Relaxed surfaces of P2O5 (P4122)

Miller indices refer to the conventional cell with roughly a = 5.8 Å, c = 9.2 Å. A slab's termination, or an adsorbate's site, needn't be the most stable one. Unless it was free, the lattice is the bulk crystal's, which may come from another functional.

A (001) slab (80 O and 32 P atoms), relaxed in r2SCAN with the first 62 atoms held:
112
Lattice="8.3605 0 0 0 8.3605 0 0 0 32.7585" pbc="T T F"
O 0.344 0 11.624
O 6.073 2.238 11.575
O 4.524 4.18 11.624
O 1.892 6.419 11.575
O 1.892 1.942 11.673
O 6.073 6.122 11.673
O 8.316 2.375 12.588
O 4.136 6.555 12.588
P 1.004 1.004 12.813
P 6.835 2.655 12.813
P 5.184 5.184 12.813
P 2.655 6.835 12.813
O 6.555 4.136 13.038
O 2.375 8.316 13.038
O 0 0.344 14.002
O 1.942 1.892 13.953
O 4.18 4.524 14.002
O 6.122 6.073 13.953
O 6.419 1.892 14.051
O 2.238 6.073 14.051
O 1.805 4.136 14.966
O 5.985 8.316 14.966
P 7.356 1.004 15.19
P 1.525 2.655 15.19
P 3.176 5.184 15.19
P 5.706 6.835 15.19
O 0.045 2.375 15.415
O 4.225 6.555 15.415
O 6.468 1.942 16.33
O 2.288 6.122 16.33
O 8.017 0 16.379
O 2.288 2.238 16.428
O 3.837 4.18 16.379
O 6.468 6.419 16.428
O 4.225 1.805 17.343
O 0.045 5.985 17.343
P 5.706 1.525 17.568
P 3.176 3.176 17.568
P 1.525 5.706 17.568
P 7.356 7.356 17.568
O 5.985 0.045 17.793
O 1.805 4.225 17.793
O 2.238 2.288 18.708
O 6.419 6.468 18.708
O 6.122 2.288 18.806
O 4.18 3.837 18.757
O 1.942 6.468 18.806
O 0 8.017 18.757
O 2.375 0.045 19.721
O 6.555 4.225 19.721
P 2.655 1.525 19.946
P 5.184 3.176 19.946
P 6.835 5.706 19.946
P 1.004 7.356 19.946
O 4.136 1.805 20.17
O 8.316 5.985 20.17
O 0.344 0 21.134
O 6.073 2.238 21.085
O 4.524 4.18 21.134
O 1.892 6.419 21.085
O 1.892 1.942 21.183
O 6.073 6.122 21.183
O 1.958 6.253 6.685
O 6.469 2.572 6.788
O 2.854 3.777 7.078
O 7.976 6.954 7.321
P 1.028 5.89 7.731
O 6.177 0.25 7.84
O 4.228 1.741 7.822
P 5.832 1.837 7.846
P 3.363 3.042 8.192
O 0.333 4.677 8.17
P 7.227 7.647 8.407
O 1.578 6.638 9.124
O 2.225 2.392 9.172
O 4.285 3.823 9.24
O 6.289 6.609 9.215
O 6.091 2.174 9.339
O 8.162 8.298 9.428
O 6.549 4.252 10.148
O 2.376 0.078 10.17
P 2.637 1.549 10.425
P 5.233 3.146 10.438
P 6.799 5.723 10.415
P 1.002 7.361 10.418
O 4.106 1.839 10.664
O 8.234 6.093 10.673
O 8.287 2.341 22.094
O 4.053 6.448 22.086
P 1.053 1.034 22.32
P 6.817 2.632 22.334
P 5.182 5.179 22.34
P 2.619 6.817 22.344
O 6.556 4.102 22.589
O 2.368 8.288 22.61
O 3.981 4.243 23.331
O 1.91 2.006 23.42
O 0.105 0.357 23.519
O 2.109 5.932 23.544
O 6.405 1.788 23.587
O 5.758 5.903 23.634
P 3.047 4.894 24.352
P 7.543 1.139 24.567
O 4.513 7.864 24.589
P 1.652 2.343 24.912
O 0.048 2.439 24.936
O 1.997 3.93 24.918
P 5.208 6.651 25.027
O 3.796 5.587 25.437
O 7.034 0.403 25.681
O 2.288 1.609 25.97
O 6.139 6.288 26.074

A (111) slab (60 O and 24 P atoms), relaxed in r2SCAN with the first 31 atoms held:
84
Lattice="8.3605 0 0 4.1802 10.3884 0 0 0 25.0046" pbc="T T F"
O 10.648 7.376 10.531
O 8.704 2.077 10.647
O 6.468 7.167 10.763
P 1.004 0.585 11.088
P 7.356 5.746 11.163
O 2.375 3.353 11.256
O 8.361 4.392 11.289
O 4.225 8.039 11.296
O 10.599 9.483 11.403
O 6.122 9.572 11.442
P 5.706 8.132 11.642
O 5.985 5.118 12.032
O 8.316 0.239 12.433
O 1.892 1.251 12.405
P 2.655 2.552 12.522
O 8.017 6.43 12.56
P 11.015 10.309 12.599
O 6.073 1.221 12.716
O 4.136 2.234 12.687
O 5.985 7.742 13.088
P 5.706 4.728 13.478
O 6.122 3.288 13.678
O 2.238 3.378 13.718
O 4.225 4.821 13.825
O 8.361 8.469 13.832
O 10.736 9.508 13.864
P 5.184 1.887 14.033
P 7.356 7.114 13.958
O 6.468 5.694 14.358
O 4.524 0.395 14.474
O 2.288 5.485 14.59
O 4.656 2.779 6.435
O 3.912 6.687 6.668
O 10.924 8.881 6.902
O 6.745 5.041 7.326
O 6.05 0.837 7.441
O 1.809 0.826 7.475
P 3.166 7.551 7.532
O 8.457 9.348 7.524
P 5.105 2.14 7.641
P 9.836 9.721 7.73
O 10.145 6.87 8.162
P 2.416 1.457 8.619
P 6.856 4.324 8.57
O 4.021 1.579 8.657
O 5.974 2.975 8.686
O 8.29 3.776 8.891
O 3.912 8.051 8.852
O 2.004 2.922 8.951
O 10.34 9.49 9.211
P 9.864 6.432 9.629
O 10.276 4.996 9.806
O 6.468 5.07 9.887
O 2.262 0.77 10.03
O 8.407 6.553 10.036
P 9.343 3.534 10.097
P 11.544 8.832 10.11
O 4.171 10.151 10.063
P 3.201 4.025 14.876
P 9.431 9.33 14.857
O 4.159 2.697 15.104
O 6.449 1.724 15.222
O 8.356 6.388 15.208
O 10.262 7.874 15.323
O 1.91 0.106 15.436
O 6.294 7.839 15.383
P 9.852 6.427 15.462
O 1.91 3.412 15.92
P 6.721 9.1 16.041
O 3.913 4.804 16.232
O 10.311 9.903 16.199
O 8.194 9.174 16.258
P 6.454 0.971 16.557
O 8.149 0.715 16.744
P 1.244 0.478 16.833
O 10.169 6.01 16.957
P 1.518 3.213 17.384
O 5.905 9.452 17.419
P 3.208 5.338 17.51
O 1.978 1.595 17.591
O 5.946 1.533 17.784
O 8.501 3.373 17.783
O 2.604 4.009 18.221
O 3.958 6.189 18.396

A (110) slab (60 O and 24 P atoms), relaxed in r2SCAN with the first 34 atoms held:
84
Lattice="8.3605 0 0 0 9.5102 0 0 0 26.27" pbc="T T F"
O 8.017 1.189 11.045
O 5.985 2.602 11
O 2.375 4.531 11
O 0.344 5.944 11.045
O 2.375 7.357 11.09
O 5.985 9.286 11.09
O 0 3.566 11.389
P 7.356 2.378 12.049
P 1.004 4.755 12.049
P 5.706 0 12.57
P 2.655 7.133 12.57
O 4.225 0.225 12.85
O 4.136 6.908 12.85
O 6.419 3.517 12.937
O 1.942 3.615 12.937
O 6.468 1.238 12.987
O 1.892 5.895 12.987
O 2.288 1.14 13.283
O 6.073 5.993 13.283
O 6.122 8.272 13.333
O 2.238 8.37 13.333
O 0.045 2.153 13.42
O 8.316 4.98 13.42
P 1.525 2.378 13.7
P 6.835 4.755 13.7
P 3.176 0 14.221
P 5.184 7.133 14.221
O 4.18 8.321 14.881
O 3.837 1.189 15.225
O 1.805 2.602 15.181
O 6.555 4.531 15.181
O 4.524 5.944 15.225
O 6.555 7.357 15.27
O 1.805 9.286 15.27
O 1.185 2.639 6.427
O 5.072 5.005 6.699
O 0.938 8.777 6.729
O 3.627 2.931 7.199
P 2.133 2.455 7.492
P 4.648 4.061 7.693
P 1.192 9.296 8.048
O 2.284 1.003 8.083
O 5.77 3.33 8.503
O 1.743 3.42 8.783
O 0.061 0.478 8.861
O 8.187 6.672 8.877
O 3.898 4.689 8.978
O 6.482 8.469 8.977
O 6.291 1.166 9.105
O 1.944 5.963 9.069
O 1.757 8.291 9.129
P 2.458 4.595 9.485
P 5.375 2.261 9.656
P 6.935 7.17 9.668
O 3.937 2.071 9.768
P 7.247 0.17 9.945
P 1.075 7.044 9.966
O 5.963 6.24 10.195
O 8.048 8.135 10.649
O 4.492 3.379 15.621
O 6.578 1.485 16.075
P 3.105 2.289 16.304
P 5.294 4.926 16.325
O 0.244 6.826 16.502
P 5.605 2.415 16.602
P 7.166 7.016 16.614
P 1.722 9.35 16.785
O 2.423 3.535 17.141
O 2.236 1.208 17.201
O 6.25 5.921 17.165
O 6.059 3.714 17.293
O 0.282 9.444 17.292
O 4.353 1.916 17.393
O 4.119 5.233 17.409
O 2.438 8.175 17.487
O 6.77 8.085 17.767
P 2.988 4.541 18.222
O 1.896 5.758 18.187
P 7.892 8.816 18.577
P 2.047 7.21 18.778
O 0.554 7.686 19.071
O 3.242 4.022 19.541
O 7.469 0.25 19.571
O 2.996 7.394 19.843
